Relaxed structures from a DFT study of CHCC(C)CHCHC adsorbed on Ir(211)

They can include metastable forms and reference structures, such as a clean host or a free molecule. Learned potentials proposed many of the starting structures, and made any amorphous part.

A slab (C7H3Ir72), relaxed in rev-vdW-DF2 with the first 36 atoms held:
82
Lattice="10.5678 0 0 -2.1136 10.3543 0 0 0 25" pbc="T T F"
Ir 9.511 0.863 6
Ir 7.397 2.589 6
Ir 5.284 4.314 6
Ir 3.17 6.04 6
Ir 1.057 7.766 6
Ir -1.057 9.492 6
Ir 3.523 0 6.788
Ir 1.409 1.726 6.788
Ir -0.705 3.451 6.788
Ir 7.75 5.177 6.788
Ir 5.636 6.903 6.788
Ir 3.523 8.629 6.788
Ir 5.988 0.863 7.575
Ir 3.875 2.589 7.575
Ir 1.761 4.314 7.575
Ir -0.352 6.04 7.575
Ir 8.102 7.766 7.575
Ir 5.988 9.492 7.575
Ir 0 0 8.363
Ir 8.454 1.726 8.363
Ir 6.341 3.451 8.363
Ir 4.227 5.177 8.363
Ir 2.114 6.903 8.363
Ir 0 8.629 8.363
Ir 2.466 0.863 9.151
Ir 0.352 2.589 9.151
Ir 8.806 4.314 9.151
Ir 6.693 6.04 9.151
Ir 4.579 7.766 9.151
Ir 2.466 9.492 9.151
Ir 7.045 0 9.938
Ir 4.932 1.726 9.938
Ir 2.818 3.451 9.938
Ir 0.705 5.177 9.938
Ir -1.409 6.903 9.938
Ir 7.045 8.629 9.938
Ir 9.493 0.847 10.717
Ir 7.392 2.581 10.716
Ir 5.276 4.293 10.709
Ir 3.168 6.013 10.706
Ir 1.042 7.752 10.711
Ir -1.081 9.479 10.7
Ir 1.388 1.71 11.452
Ir 9.846 3.434 11.462
Ir 7.732 5.161 11.469
Ir 5.609 6.879 11.466
Ir 3.518 8.617 11.452
Ir 1.389 10.325 11.476
Ir 6.012 0.884 12.246
Ir 3.884 2.59 12.253
Ir 1.748 4.328 12.281
Ir -0.355 6.049 12.28
Ir 8.118 7.778 12.262
Ir 5.974 9.494 12.268
Ir 4.263 5.135 13.111
Ir 2.1 6.875 13.092
Ir -0.034 8.66 13.087
Ir 8.448 10.352 13.138
Ir 8.455 1.734 13.167
Ir 6.347 3.44 13.157
Ir 2.409 0.874 13.771
Ir 0.341 2.569 13.778
Ir 8.793 4.282 13.784
Ir 6.697 6.033 13.789
Ir 2.441 9.492 13.84
Ir 4.609 7.695 13.901
Ir 2.78 3.378 14.505
Ir 7.009 8.555 14.511
Ir 4.847 1.693 14.581
Ir 0.738 5.17 14.608
Ir 9.096 6.844 14.615
Ir 4.969 10.306 14.587
C 2.771 7.717 14.789
C 3.187 10.341 15.581
C 1.052 6.613 15.972
C 2.058 7.589 16.042
C -0.288 6.302 16.198
C 2.861 9.796 16.867
H -0.726 5.858 17.099
C 2.24 8.577 17.068
H 5.177 0.076 17.737
H 1.881 8.338 18.072

A slab (C7H3Ir72), relaxed in rev-vdW-DF2 with the first 36 atoms held:
82
Lattice="10.5678 0 0 -2.1136 10.3543 0 0 0 25" pbc="T T F"
Ir 9.511 0.863 6
Ir 7.397 2.589 6
Ir 5.284 4.314 6
Ir 3.17 6.04 6
Ir 1.057 7.766 6
Ir -1.057 9.492 6
Ir 3.523 0 6.788
Ir 1.409 1.726 6.788
Ir -0.705 3.451 6.788
Ir 7.75 5.177 6.788
Ir 5.636 6.903 6.788
Ir 3.523 8.629 6.788
Ir 5.988 0.863 7.575
Ir 3.875 2.589 7.575
Ir 1.761 4.314 7.575
Ir -0.352 6.04 7.575
Ir 8.102 7.766 7.575
Ir 5.988 9.492 7.575
Ir 0 0 8.363
Ir 8.454 1.726 8.363
Ir 6.341 3.451 8.363
Ir 4.227 5.177 8.363
Ir 2.114 6.903 8.363
Ir 0 8.629 8.363
Ir 2.466 0.863 9.151
Ir 0.352 2.589 9.151
Ir 8.806 4.314 9.151
Ir 6.693 6.04 9.151
Ir 4.579 7.766 9.151
Ir 2.466 9.492 9.151
Ir 7.045 0 9.938
Ir 4.932 1.726 9.938
Ir 2.818 3.451 9.938
Ir 0.705 5.177 9.938
Ir -1.409 6.903 9.938
Ir 7.045 8.629 9.938
Ir 9.513 0.862 10.704
Ir 7.393 2.577 10.699
Ir 5.288 4.285 10.688
Ir 3.167 6.026 10.684
Ir 1.034 7.758 10.694
Ir -1.064 9.48 10.719
Ir 1.388 1.708 11.469
Ir 9.845 3.436 11.469
Ir 7.726 5.159 11.489
Ir 5.63 6.895 11.458
Ir 3.509 8.62 11.458
Ir 1.378 10.312 11.503
Ir 6.004 0.865 12.243
Ir 8.096 7.776 12.25
Ir 5.98 9.49 12.247
Ir 3.872 2.592 12.263
Ir 1.739 4.323 12.273
Ir -0.349 6.048 12.257
Ir 4.198 5.119 13
Ir 2.09 6.9 13.001
Ir -0.002 0.013 13.143
Ir 8.473 1.714 13.149
Ir 6.379 3.401 13.113
Ir -0.035 8.659 13.327
Ir 2.454 0.912 13.816
Ir 0.351 2.6 13.797
Ir 8.797 4.289 13.794
Ir 6.62 5.968 13.909
Ir 2.448 9.526 13.911
Ir 4.588 7.732 13.986
Ir 4.9 1.682 14.504
Ir 8.982 6.822 14.501
Ir 6.995 8.602 14.504
Ir 4.925 10.34 14.511
Ir 2.855 3.463 14.572
Ir 0.688 5.227 14.64
C 4.809 5.859 14.805
C 2.76 7.751 14.795
C -0.183 8.023 15.397
C 2.085 6.8 15.679
C 0.661 6.942 15.709
C 4.005 5.103 15.765
H -0.382 8.841 16.098
C 2.685 5.558 16.151
H 4.549 4.482 16.486
H 2.25 5.127 17.054

A slab (C7H3Ir72), relaxed in rev-vdW-DF2 with the first 36 atoms held:
82
Lattice="10.5678 0 0 -2.1136 10.3543 0 0 0 25" pbc="T T F"
Ir 9.511 0.863 6
Ir 7.397 2.589 6
Ir 5.284 4.314 6
Ir 3.17 6.04 6
Ir 1.057 7.766 6
Ir -1.057 9.492 6
Ir 3.523 0 6.788
Ir 1.409 1.726 6.788
Ir -0.705 3.451 6.788
Ir 7.75 5.177 6.788
Ir 5.636 6.903 6.788
Ir 3.523 8.629 6.788
Ir 5.988 0.863 7.575
Ir 3.875 2.589 7.575
Ir 1.761 4.314 7.575
Ir -0.352 6.04 7.575
Ir 8.102 7.766 7.575
Ir 5.988 9.492 7.575
Ir 0 0 8.363
Ir 8.454 1.726 8.363
Ir 6.341 3.451 8.363
Ir 4.227 5.177 8.363
Ir 2.114 6.903 8.363
Ir 0 8.629 8.363
Ir 2.466 0.863 9.151
Ir 0.352 2.589 9.151
Ir 8.806 4.314 9.151
Ir 6.693 6.04 9.151
Ir 4.579 7.766 9.151
Ir 2.466 9.492 9.151
Ir 7.045 0 9.938
Ir 4.932 1.726 9.938
Ir 2.818 3.451 9.938
Ir 0.705 5.177 9.938
Ir -1.409 6.903 9.938
Ir 7.045 8.629 9.938
Ir 9.498 0.845 10.698
Ir 7.372 2.583 10.71
Ir 5.274 4.287 10.727
Ir 3.152 6.024 10.704
Ir 1.047 7.761 10.701
Ir -1.06 9.484 10.698
Ir 1.391 1.7 11.463
Ir 9.828 3.432 11.48
Ir 7.731 5.163 11.476
Ir 5.623 6.875 11.465
Ir 3.504 8.612 11.46
Ir 1.394 10.334 11.457
Ir -0.355 6.051 12.243
Ir 6.004 0.867 12.265
Ir 3.898 2.578 12.291
Ir 1.767 4.322 12.251
Ir 8.109 7.778 12.264
Ir 5.986 9.489 12.259
Ir 8.48 1.706 13.036
Ir 4.175 5.186 13.082
Ir -0.019 8.62 13.144
Ir 8.445 10.349 13.091
Ir 6.331 3.476 13.249
Ir 2.104 6.914 13.161
Ir 2.416 0.83 13.771
Ir 0.366 2.58 13.787
Ir 4.537 7.722 13.756
Ir 2.406 9.457 13.755
Ir 8.855 4.313 13.893
Ir 6.671 6.081 13.858
Ir 2.764 3.358 14.505
Ir 0.689 5.12 14.504
Ir 9.136 6.88 14.511
Ir 4.882 1.636 14.584
Ir 6.998 8.611 14.572
Ir 4.909 10.275 14.631
C 6.359 4.585 15.185
C 7.496 3.757 15.291
C 6.575 1.591 15.563
C 6.533 10.089 15.767
H 5.504 4.522 15.87
C 7.591 2.467 15.984
C 8.754 2.002 16.649
C 9.18 0.67 16.656
H 9.405 2.752 17.108
H 10.065 0.4 17.241

A slab (C7H3Ir72), relaxed in rev-vdW-DF2 with the first 36 atoms held:
82
Lattice="10.5678 0 0 -2.1136 10.3543 0 0 0 25" pbc="T T F"
Ir 9.511 0.863 6
Ir 7.397 2.589 6
Ir 5.284 4.314 6
Ir 3.17 6.04 6
Ir 1.057 7.766 6
Ir -1.057 9.492 6
Ir 3.523 0 6.788
Ir 1.409 1.726 6.788
Ir -0.705 3.451 6.788
Ir 7.75 5.177 6.788
Ir 5.636 6.903 6.788
Ir 3.523 8.629 6.788
Ir 5.988 0.863 7.575
Ir 3.875 2.589 7.575
Ir 1.761 4.314 7.575
Ir -0.352 6.04 7.575
Ir 8.102 7.766 7.575
Ir 5.988 9.492 7.575
Ir 0 0 8.363
Ir 8.454 1.726 8.363
Ir 6.341 3.451 8.363
Ir 4.227 5.177 8.363
Ir 2.114 6.903 8.363
Ir 0 8.629 8.363
Ir 2.466 0.863 9.151
Ir 0.352 2.589 9.151
Ir 8.806 4.314 9.151
Ir 6.693 6.04 9.151
Ir 4.579 7.766 9.151
Ir 2.466 9.492 9.151
Ir 7.045 0 9.938
Ir 4.932 1.726 9.938
Ir 2.818 3.451 9.938
Ir 0.705 5.177 9.938
Ir -1.409 6.903 9.938
Ir 7.045 8.629 9.938
Ir 9.505 0.843 10.7
Ir 7.389 2.579 10.719
Ir 5.266 4.294 10.704
Ir 3.154 6.023 10.725
Ir 1.056 7.764 10.704
Ir -1.07 9.471 10.709
Ir 1.4 1.7 11.449
Ir 5.614 6.878 11.449
Ir 3.514 8.622 11.447
Ir 9.847 3.434 11.474
Ir 7.729 5.16 11.458
Ir 1.396 10.336 11.461
Ir -0.331 6.061 12.242
Ir 5.984 0.853 12.254
Ir 3.913 2.575 12.284
Ir 1.774 4.309 12.26
Ir 8.101 7.771 12.254
Ir 5.975 9.52 12.275
Ir 10.545 0.015 13.111
Ir 4.239 5.175 13.13
Ir 2.116 6.897 13.15
Ir -0.005 8.629 13.149
Ir 8.439 1.685 13.161
Ir 6.31 3.467 13.238
Ir 2.4 0.832 13.76
Ir 6.675 6.074 13.789
Ir 4.566 7.721 13.762
Ir 2.409 9.423 13.759
Ir 0.399 2.535 13.882
Ir 8.838 4.347 13.936
Ir 2.838 3.353 14.512
Ir 0.701 5.121 14.512
Ir 9.085 6.926 14.503
Ir 6.979 8.576 14.499
Ir 4.838 1.632 14.619
C 7.651 2.956 14.634
Ir 4.86 10.205 14.633
C -0.466 3.728 15.412
C 7.556 2.31 15.92
C 6.382 1.512 15.953
C 5.648 0.384 16.179
C 9.799 3.044 16.613
C 8.599 2.388 16.871
H 3.048 10.201 16.988
H 0.023 2.989 17.367
H 8.482 1.845 17.81

A slab (C7H3Ir72), relaxed in rev-vdW-DF2 with the first 36 atoms held:
82
Lattice="10.5678 0 0 -2.1136 10.3543 0 0 0 25" pbc="T T F"
Ir 9.511 0.863 6
Ir 7.397 2.589 6
Ir 5.284 4.314 6
Ir 3.17 6.04 6
Ir 1.057 7.766 6
Ir -1.057 9.492 6
Ir 3.523 0 6.788
Ir 1.409 1.726 6.788
Ir -0.705 3.451 6.788
Ir 7.75 5.177 6.788
Ir 5.636 6.903 6.788
Ir 3.523 8.629 6.788
Ir 5.988 0.863 7.575
Ir 3.875 2.589 7.575
Ir 1.761 4.314 7.575
Ir -0.352 6.04 7.575
Ir 8.102 7.766 7.575
Ir 5.988 9.492 7.575
Ir 0 0 8.363
Ir 8.454 1.726 8.363
Ir 6.341 3.451 8.363
Ir 4.227 5.177 8.363
Ir 2.114 6.903 8.363
Ir 0 8.629 8.363
Ir 2.466 0.863 9.151
Ir 0.352 2.589 9.151
Ir 8.806 4.314 9.151
Ir 6.693 6.04 9.151
Ir 4.579 7.766 9.151
Ir 2.466 9.492 9.151
Ir 7.045 0 9.938
Ir 4.932 1.726 9.938
Ir 2.818 3.451 9.938
Ir 0.705 5.177 9.938
Ir -1.409 6.903 9.938
Ir 7.045 8.629 9.938
Ir 9.496 0.846 10.719
Ir 7.392 2.578 10.718
Ir 5.277 4.287 10.704
Ir 3.167 6.014 10.698
Ir 1.035 7.759 10.704
Ir -1.076 9.479 10.707
Ir 3.512 8.618 11.446
Ir 1.399 1.709 11.458
Ir 9.854 3.427 11.463
Ir 7.739 5.151 11.465
Ir 5.613 6.87 11.459
Ir 1.393 10.331 11.472
Ir 6.005 0.884 12.255
Ir 3.895 2.594 12.285
Ir 1.774 4.314 12.286
Ir -0.34 6.016 12.281
Ir 8.119 7.773 12.257
Ir 5.974 9.508 12.264
Ir 6.338 3.432 13.149
Ir 4.269 5.141 13.08
Ir 2.089 6.87 13.052
Ir -0.039 8.66 13.116
Ir 0 0.015 13.156
Ir 8.458 1.74 13.167
Ir 2.414 0.88 13.778
Ir 0.325 2.568 13.788
Ir 8.803 4.303 13.785
Ir 6.707 6.027 13.789
Ir 4.643 7.704 13.842
Ir 2.422 9.486 13.853
Ir 9.107 6.85 14.506
Ir 7.018 8.558 14.501
Ir 4.845 1.647 14.624
Ir 2.803 3.393 14.615
Ir 0.727 5.235 14.624
Ir 4.958 10.297 14.573
C 2.777 7.718 14.708
C 3.171 10.233 15.61
C 2.019 5.931 15.979
C 2.537 7.271 16.044
C 2.144 4.565 16.186
C 3.12 9.545 16.862
H 1.962 4.037 17.132
C 2.797 8.192 17.088
H 3.352 10.145 17.749
H 2.731 7.854 18.124
